Relaxed structures: Fm-3m Al(111) on Pmmn Cu3Al(100)

13 cells of Al(111) on 4 of Cu3Al(100), with [13-4] along [010]; the film is strained by +2.4% and +0.5% in the plane and −1.0% along its normal. The learned potential PET-MAD placed the film on the substrate, for up to three pairs of terminations. DFT then relaxed up to 6 Å on each side of the interface, with the rest of the substrate held and the rest of the film rigid, and the same atoms of each slab alone.

The interface (Al102Cu72), relaxed in r2SCAN+rVV10:
174
Lattice="0 10.1922 0 -8.9964 -5.0961 0 0 0 38.4" pbc="T T F"
Al -5.239 -2.55 7.178
Al -5.239 2.546 7.178
Al -0.741 2.546 7.178
Al -0.741 7.642 7.178
Cu -7.488 -3.824 7.27
Cu -7.492 -1.276 7.271
Cu -2.994 -1.276 7.271
Cu -5.243 -0.002 7.27
Cu -0.745 -0.002 7.27
Cu -7.488 1.272 7.27
Cu -2.99 1.272 7.27
Cu -7.492 3.82 7.271
Cu -2.994 3.82 7.271
Cu -5.243 5.094 7.27
Cu -0.745 5.094 7.27
Cu -2.99 6.368 7.27
Cu -8.276 -2.55 9.348
Cu -6.02 -1.284 9.342
Al -8.262 0 9.334
Al -3.764 0 9.334
Cu -6.018 1.283 9.344
Cu -1.52 1.283 9.344
Cu -8.276 2.546 9.348
Cu -3.778 2.546 9.348
Cu -6.02 3.812 9.342
Cu -1.522 3.812 9.342
Al -8.262 5.096 9.334
Al -3.764 5.096 9.334
Cu -6.018 6.379 9.344
Cu -1.52 6.379 9.344
Cu -3.778 7.642 9.348
Cu -1.522 8.908 9.342
Cu -7.493 -3.826 11.414
Al -5.253 -2.547 11.416
Cu -7.493 -1.272 11.414
Cu -2.994 -1.272 11.414
Cu -5.249 -0.001 11.411
Cu -0.75 -0.001 11.411
Cu -7.493 1.27 11.414
Cu -2.995 1.27 11.414
Al -5.253 2.549 11.416
Al -0.755 2.549 11.416
Cu -7.493 3.824 11.414
Cu -2.994 3.824 11.414
Cu -5.249 5.095 11.411
Cu -0.75 5.095 11.411
Cu -2.995 6.366 11.414
Al -0.755 7.645 11.416
Cu -8.259 -2.549 13.495
Cu -6.013 -1.279 13.506
Al -8.266 -0.01 13.491
Al -3.766 0.001 13.519
Cu -6.007 1.278 13.48
Cu -1.532 1.278 13.499
Cu -8.263 2.548 13.462
Cu -3.752 2.553 13.492
Cu -6.026 3.826 13.481
Cu -1.528 3.806 13.509
Al -8.287 5.105 13.497
Al -3.776 5.092 13.517
Cu -6.033 6.383 13.507
Cu -1.538 6.351 13.49
Cu -3.766 7.637 13.508
Cu -1.542 8.908 13.485
Cu -7.453 1.281 15.495
Al -5.215 2.597 15.55
Cu -7.495 3.835 15.508
Al -0.761 7.615 15.506
Cu -7.475 -3.825 15.598
Al -5.222 -2.549 15.639
Cu -7.444 -1.308 15.574
Cu -2.999 -1.297 15.596
Cu -5.253 0.016 15.583
Cu -0.817 -0.017 15.564
Cu -2.98 1.311 15.6
Al -0.718 2.522 15.607
Cu -2.953 3.83 15.62
Cu -5.274 5.123 15.569
Cu -0.726 5.064 15.577
Cu -2.97 6.369 15.604
Al -8.108 0.022 17.522
Cu -8.267 2.524 17.473
Al -8.381 5.082 17.539
Al -3.728 0.03 17.572
Cu -5.981 1.424 17.628
Cu -6.156 3.915 17.645
Al -3.83 5.118 17.574
Cu -8.233 -2.516 17.714
Cu -1.441 6.267 17.682
Cu -1.51 8.794 17.692
Cu -5.911 -1.17 17.791
Cu -1.557 1.261 17.793
Cu -3.778 2.633 17.779
Cu -1.449 3.802 17.79
Cu -6.082 6.438 17.816
Cu -3.729 7.612 17.832
Al -0.587 2.385 19.84
Al -8.162 2.765 19.848
Al -5.355 3.264 19.823
Al -2.032 7.243 19.829
Al -6.895 -2.075 19.859
Al -4.167 -1.219 19.911
Al -1.14 -0.317 19.871
Al -6.311 0.573 19.861
Al -3.309 1.422 19.902
Al -2.756 4.243 19.891
Al -0.178 5.173 19.893
Al -7.276 5.402 19.901
Al -4.679 6.253 19.899
Al -7.976 -3.172 22.122
Al -5.224 -2.391 22.143
Al -7.34 -0.437 22.135
Al -4.543 0.349 22.129
Al -1.72 1.158 22.13
Al -6.593 2.293 22.108
Al -3.824 3.068 22.138
Al -1.079 3.89 22.135
Al -8.628 4.296 22.131
Al -5.844 5.024 22.141
Al -3.11 5.87 22.125
Al -0.383 6.681 22.123
Al -2.43 8.641 22.126
Al -6.361 -3.55 24.389
Al -8.438 -1.59 24.389
Al -5.669 -0.806 24.389
Al -2.901 -0.022 24.389
Al -0.133 0.762 24.389
Al -7.745 1.154 24.389
Al -4.977 1.938 24.389
Al -2.209 2.722 24.389
Al -7.053 3.898 24.389
Al -4.285 4.682 24.389
Al -1.517 5.466 24.389
Al -3.593 7.426 24.389
Al -0.825 8.21 24.389
Al -6.823 -1.982 26.663
Al -4.055 -1.198 26.663
Al -1.286 -0.414 26.663
Al -8.899 -0.022 26.663
Al -6.131 0.762 26.663
Al -3.363 1.546 26.663
Al -0.595 2.33 26.663
Al -8.207 2.722 26.663
Al -5.439 3.506 26.663
Al -2.671 4.29 26.663
Al -7.515 5.466 26.663
Al -4.747 6.25 26.663
Al -1.979 7.034 26.663
Al -7.987 -3.153 28.933
Al -5.218 -2.369 28.933
Al -7.295 -0.409 28.933
Al -4.526 0.375 28.933
Al -1.758 1.159 28.933
Al -6.603 2.336 28.933
Al -3.834 3.119 28.933
Al -1.066 3.904 28.933
Al -8.679 4.295 28.933
Al -5.911 5.079 28.933
Al -3.142 5.864 28.933
Al -0.374 6.647 28.933
Al -2.45 8.608 28.933
Al -6.37 -3.541 31.231
Al -8.446 -1.581 31.231
Al -5.678 -0.797 31.231
Al -2.91 -0.013 31.231
Al -0.142 0.771 31.231
Al -7.754 1.163 31.231
Al -4.986 1.947 31.231
Al -2.218 2.731 31.231
Al -7.062 3.907 31.231
Al -4.294 4.691 31.231
Al -1.526 5.475 31.231
Al -3.602 7.435 31.231
Al -0.834 8.219 31.231

The strained slab of Fm-3m Al(111) alone (Al78), relaxed in r2SCAN+rVV10:
78
Lattice="0 10.1922 0 -8.9964 -5.0961 0 0 0 25.6" pbc="T T F"
Al -6.811 -1.971 7.094
Al -4.043 -1.187 7.094
Al -1.275 -0.403 7.094
Al -8.887 -0.011 7.094
Al -6.119 0.773 7.094
Al -3.351 1.557 7.094
Al -0.583 2.341 7.094
Al -8.195 2.734 7.094
Al -5.427 3.518 7.094
Al -2.659 4.301 7.094
Al -7.503 5.478 7.094
Al -4.735 6.261 7.094
Al -1.967 7.045 7.094
Al -7.965 -3.146 9.393
Al -5.197 -2.362 9.393
Al -7.273 -0.402 9.393
Al -4.505 0.382 9.393
Al -1.737 1.166 9.393
Al -6.581 2.343 9.393
Al -3.813 3.127 9.393
Al -1.045 3.91 9.393
Al -8.657 4.303 9.393
Al -5.889 5.087 9.393
Al -3.121 5.871 9.393
Al -0.353 6.655 9.393
Al -2.429 8.615 9.393
Al -6.361 -3.528 11.664
Al -8.437 -1.568 11.664
Al -5.669 -0.784 11.664
Al -2.901 0 11.664
Al -0.133 0.784 11.664
Al -7.745 1.176 11.664
Al -4.977 1.96 11.664
Al -2.209 2.744 11.664
Al -7.053 3.92 11.664
Al -4.285 4.704 11.664
Al -1.517 5.488 11.664
Al -3.593 7.448 11.664
Al -0.825 8.232 11.664
Al -6.823 -1.96 13.938
Al -4.054 -1.176 13.938
Al -1.286 -0.392 13.938
Al -8.899 0 13.938
Al -6.13 0.784 13.938
Al -3.362 1.568 13.938
Al -0.594 2.352 13.938
Al -8.207 2.744 13.938
Al -5.438 3.528 13.938
Al -2.67 4.312 13.938
Al -7.514 5.488 13.938
Al -4.746 6.272 13.938
Al -1.978 7.056 13.938
Al -7.986 -3.13 16.208
Al -5.218 -2.346 16.208
Al -7.294 -0.386 16.208
Al -4.526 0.398 16.208
Al -1.758 1.182 16.208
Al -6.602 2.358 16.208
Al -3.834 3.142 16.208
Al -1.066 3.926 16.208
Al -8.678 4.318 16.208
Al -5.91 5.102 16.208
Al -3.142 5.886 16.208
Al -0.374 6.67 16.208
Al -2.45 8.63 16.208
Al -6.37 -3.519 18.506
Al -8.446 -1.559 18.506
Al -5.678 -0.775 18.506
Al -2.91 0.009 18.506
Al -0.141 0.793 18.506
Al -7.754 1.185 18.506
Al -4.986 1.969 18.506
Al -2.218 2.753 18.506
Al -7.062 3.929 18.506
Al -4.294 4.713 18.506
Al -1.526 5.497 18.506
Al -3.602 7.457 18.506
Al -0.834 8.241 18.506
